Relaxed structures: P21/m MoTe2(001) on P63mc CdS(10-10)

4 cells of MoTe2(001) on 3 of CdS(10-10), with [010] along [0001]; the film is strained by −1.7% and −3.3% in the plane and +3.9% along its normal. The learned potential PET-MAD placed the film on the substrate, for up to three pairs of terminations. DFT then relaxed up to 6 Å on each side of the interface, with the rest of the substrate held and the rest of the film rigid, and the same atoms of each slab alone.

The interface (36 Cd, 16 Mo, 36 S and 32 Te atoms), relaxed in r2SCAN+rVV10:
120
Lattice="0 6.7608 0 -12.4477 0 0 0 0 48" pbc="T T F"
S -10.373 4.019 7.292
S -6.224 4.019 7.292
S -2.075 4.019 7.292
Cd -10.37 6.305 8.044
Cd -6.221 6.305 8.044
Cd -2.071 6.305 8.044
Cd -8.298 3.365 8.533
Cd -4.149 3.365 8.533
Cd 0 3.365 8.533
S -12.446 0.775 8.681
S -8.297 0.775 8.681
S -4.147 0.775 8.681
S -8.298 4.176 10.998
S -4.149 4.176 10.998
S 0 4.176 10.998
Cd -8.298 6.713 11.101
Cd -4.149 6.713 11.101
Cd 0 6.713 11.101
S -10.373 0.842 12.225
S -6.224 0.842 12.225
S -2.075 0.842 12.225
Cd -10.373 3.383 12.225
Cd -6.224 3.383 12.225
Cd -2.075 3.383 12.225
Cd -10.373 0.003 14.62
Cd -6.224 0.003 14.62
Cd -2.075 0.003 14.62
S -10.373 4.223 14.62
S -6.224 4.223 14.62
S -2.075 4.223 14.62
S -8.299 0.842 15.818
S -4.149 0.842 15.818
S 0 0.842 15.818
Cd -8.299 3.383 15.818
Cd -4.149 3.383 15.818
Cd 0 3.383 15.818
Cd -8.299 0.003 18.214
Cd -4.149 0.003 18.214
Cd 0 0.003 18.214
S -8.299 4.223 18.214
S -4.149 4.223 18.214
S 0 4.223 18.214
S -10.373 0.842 19.411
S -6.224 0.842 19.411
S -2.075 0.842 19.411
Cd -10.373 3.383 19.411
Cd -6.224 3.383 19.411
Cd -2.075 3.383 19.411
Cd -10.373 0.003 21.807
Cd -6.224 0.003 21.807
Cd -2.075 0.003 21.807
S -10.373 4.223 21.807
S -6.224 4.223 21.807
S -2.075 4.223 21.807
Cd -0.001 3.367 22.942
S -8.3 0.842 22.975
S -4.148 0.841 22.979
S 0 0.839 22.952
Cd -8.285 3.382 22.998
Cd -4.162 3.381 23.001
Cd -12.44 6.741 25.34
Cd -8.286 0.031 25.391
Cd -4.168 0.031 25.396
S -8.263 4.204 25.432
S -4.184 4.205 25.435
S 0 4.183 25.364
Cd -10.363 3.038 26.081
Cd -2.084 3.051 26.108
Cd -6.224 3.134 26.472
S -10.398 0.665 26.57
S -6.228 0.693 26.633
S -2.044 0.662 26.56
Te -9.147 2.324 29.405
Te -3.004 2.342 29.404
Te -9.161 5.689 29.39
Te -2.992 5.68 29.386
Te -12.245 0.627 29.935
Te -12.246 4.004 29.917
Te -6.03 3.995 29.949
Te -6.026 0.621 30.048
Mo -9.828 0.621 31.36
Mo -3.595 0.622 31.376
Mo -9.83 4.008 31.381
Mo -3.61 4.014 31.402
Mo -1.345 2.325 31.542
Mo -1.345 5.688 31.538
Mo -7.574 2.331 31.59
Mo -7.576 5.678 31.581
Te -11.379 2.311 32.953
Te -5.144 2.314 32.988
Te -11.38 5.702 32.955
Te -5.148 5.7 32.988
Te -1.977 0.625 33.532
Te -1.969 4.008 33.546
Te -8.245 0.621 33.559
Te -8.239 4.007 33.575
Te -11.611 0.625 36.678
Te -5.387 0.625 36.678
Te -11.611 4.005 36.678
Te -5.387 4.005 36.678
Te -8.516 2.316 37.248
Te -2.292 2.316 37.248
Te -8.516 5.696 37.248
Te -2.292 5.696 37.248
Mo -10.941 2.314 38.666
Mo -4.717 2.314 38.666
Mo -10.941 5.694 38.666
Mo -4.717 5.694 38.666
Mo -6.971 0.62 38.861
Mo -0.747 0.62 38.861
Mo -6.971 4.001 38.861
Mo -0.747 4.001 38.861
Te -9.399 0.618 40.294
Te -3.175 0.618 40.294
Te -9.399 3.999 40.294
Te -3.175 3.999 40.294
Te -6.303 2.31 40.843
Te -0.08 2.31 40.843
Te -6.303 5.691 40.843
Te -0.08 5.691 40.843

The strained slab of P21/m MoTe2(001) alone (16 Mo and 32 Te atoms), relaxed in r2SCAN+rVV10:
48
Lattice="0 6.7608 0 -12.4477 0 0 0 0 25.6" pbc="T T F"
Te -9.176 2.333 7.092
Te -2.951 2.338 7.092
Te -9.176 5.713 7.092
Te -2.951 5.719 7.092
Te -12.238 0.648 7.656
Te -6.014 0.644 7.656
Te -12.238 4.028 7.656
Te -6.014 4.024 7.656
Mo -9.819 0.642 9.073
Mo -3.595 0.647 9.073
Mo -9.819 4.023 9.073
Mo -3.595 4.028 9.073
Mo -7.557 2.333 9.26
Mo -1.332 2.339 9.26
Mo -7.557 5.714 9.26
Mo -1.332 5.718 9.26
Te -11.36 2.333 10.67
Te -5.136 2.337 10.669
Te -11.36 5.713 10.67
Te -5.136 5.717 10.67
Te -8.212 0.643 11.245
Te -1.987 0.647 11.244
Te -8.212 4.023 11.245
Te -1.988 4.028 11.245
Te -11.956 0.644 14.319
Te -5.732 0.644 14.319
Te -11.956 4.024 14.319
Te -5.732 4.024 14.319
Te -8.861 2.335 14.889
Te -2.637 2.335 14.889
Te -8.861 5.715 14.889
Te -2.637 5.715 14.889
Mo -11.286 2.333 16.306
Mo -5.062 2.333 16.306
Mo -11.286 5.713 16.306
Mo -5.062 5.713 16.306
Mo -7.316 0.639 16.502
Mo -1.092 0.639 16.502
Mo -7.316 4.02 16.502
Mo -1.092 4.02 16.502
Te -9.744 0.638 17.934
Te -3.52 0.638 17.934
Te -9.744 4.018 17.934
Te -3.52 4.018 17.934
Te -6.648 2.33 18.483
Te -0.424 2.33 18.483
Te -6.648 5.71 18.483
Te -0.424 5.71 18.483

The strained slab of P21/m MoTe2(001) alone (16 Mo and 32 Te atoms), relaxed in r2SCAN+rVV10:
48
Lattice="0 6.7608 0 -12.4477 0 0 0 0 25.6" pbc="T T F"
Te -8.139 2.354 7.099
Te -1.914 2.36 7.1
Te -8.139 5.734 7.1
Te -1.914 5.74 7.1
Te -11.312 0.665 7.657
Te -5.088 0.669 7.659
Te -11.312 4.045 7.658
Te -5.088 4.05 7.659
Mo -7.506 0.664 9.085
Mo -1.28 0.669 9.085
Mo -7.506 4.043 9.085
Mo -1.281 4.049 9.085
Mo -9.768 2.354 9.255
Mo -3.543 2.36 9.255
Mo -9.769 5.737 9.255
Mo -3.543 5.741 9.256
Te -12.183 2.36 10.678
Te -5.958 2.355 10.676
Te -12.183 5.74 10.678
Te -5.959 5.735 10.676
Te -9.142 0.664 11.245
Te -2.917 0.669 11.245
Te -9.143 4.045 11.244
Te -2.917 4.05 11.245
Te -6.552 0.67 14.314
Te -0.328 0.67 14.314
Te -6.552 4.05 14.314
Te -0.328 4.05 14.314
Te -9.657 2.356 14.893
Te -3.433 2.356 14.893
Te -9.657 5.736 14.893
Te -3.433 5.736 14.893
Mo -7.224 2.358 16.301
Mo -1 2.358 16.301
Mo -7.224 5.738 16.301
Mo -1 5.738 16.301
Mo -11.196 0.667 16.504
Mo -4.973 0.667 16.504
Mo -11.196 4.047 16.504
Mo -4.973 4.047 16.504
Te -8.768 0.666 17.93
Te -2.544 0.666 17.93
Te -8.768 4.046 17.93
Te -2.544 4.046 17.93
Te -11.868 2.358 18.485
Te -5.644 2.358 18.485
Te -11.868 5.739 18.485
Te -5.644 5.739 18.485
